Relaxed crystal structures

Bi2SiO5 (P-1), relaxed in r2SCAN:
{"group": "P-1", "cell": {"a": 7.258, "b": 5.667, "c": 6.796, "alpha": 80.2, "beta": 112.2, "gamma": 116.11}, "sites": [["Bi", "2i", 0.3355, 0.1708, 0.1197], ["Bi", "2i", 0.0399, 0.4381, 0.2733], ["Si", "2i", 0.3858, 0.1895, 0.6597], ["O", "2i", 0.2332, 0.1747, 0.4083], ["O", "2i", 0.6267, 0.2265, 0.6787], ["O", "2i", 0.3915, 0.4242, 0.7766], ["O", "2i", 0.2941, 0.923, 0.7945], ["O", "2i", 0.0548, 0.3006, 0.0069]]}

Bi3AsO6 (R-3m), relaxed in r2SCAN:
{"group": "R-3m", "cell": {"a": 8.067, "c": 19.058}, "sites": [["Bi", "18h", 0.1566, 0.8434, 0.0803], ["As", "6c", 0, 0, 0.2312], ["O", "18h", 0.1144, 0.8856, 0.1887], ["O", "18h", 0.8697, 0.1303, 0.0536]]}

Bi2SiO5 (C2/c), relaxed in r2SCAN:
{"group": "C2/c", "cell": {"a": 7.849, "b": 12.099, "c": 5.588, "beta": 112.04}, "sites": [["Bi", "8f", 0.2052, 0.0972, 0.1375], ["Si", "4e", 0, 0.3293, 0.25], ["O", "4e", 0, 0.0099, 0.25], ["O", "8f", 0.0628, 0.2537, 0.0573], ["O", "8f", 0.169, 0.4077, 0.4308]]}

Bi2SiO5 (C2), no spin, relaxed in r2SCAN:
{"group": "C2", "cell": {"a": 13.129, "b": 5.429, "c": 6.827, "beta": 113.26}, "sites": [["Bi", "4c", 0.1595, 0.0217, 0.1064], ["Bi", "4c", 0.0223, 0.51, 0.2738], ["Si", "4c", 0.1685, -0.0589, 0.6579], ["O", "4c", 0.1029, -0.0806, 0.401], ["O", "4c", 0.3032, 0.9063, 0.7283], ["O", "4c", 0.1443, 0.1829, 0.7748], ["O", "4c", 0.1417, 0.7011, 0.7769], ["O", "2a", 0, 0.2364, 0], ["O", "2a", 0, 0.7283, 0]]}

Bi2SiO5 (Aem2), no spin, relaxed in r2SCAN:
{"group": "Aem2", "cell": {"a": 5.455, "b": 15.253, "c": 5.325}, "sites": [["Bi", "8d", 0.2419, 0.0841, 0], ["Si", "4c", 0.3207, 0.25, 0.4329], ["O", "4c", 0.472, 0.25, 0.7023], ["O", "8d", 0.1782, 0.1582, 0.4096], ["O", "4a", 0, 0, 0.7234], ["O", "4b", 0.5, 0, 0.7251]]}

Bi2Be2O5 (C2), relaxed in r2SCAN:
{"group": "C2", "cell": {"a": 3.863, "b": 15.815, "c": 3.734, "beta": 89.57}, "sites": [["Bi", "2a", 0, 0.1567, 0], ["Bi", "2b", 0, 0.8592, 0.5], ["Be", "4c", 0.2827, 0.0081, 0.2584], ["O", "2a", 0, 0.5736, 0], ["O", "2b", 0, 0.0613, 0.5], ["O", "2a", 0, 0.9431, 0], ["O", "2b", 0, 0.4443, 0.5], ["O", "2b", 0, 0.2545, 0.5]]}
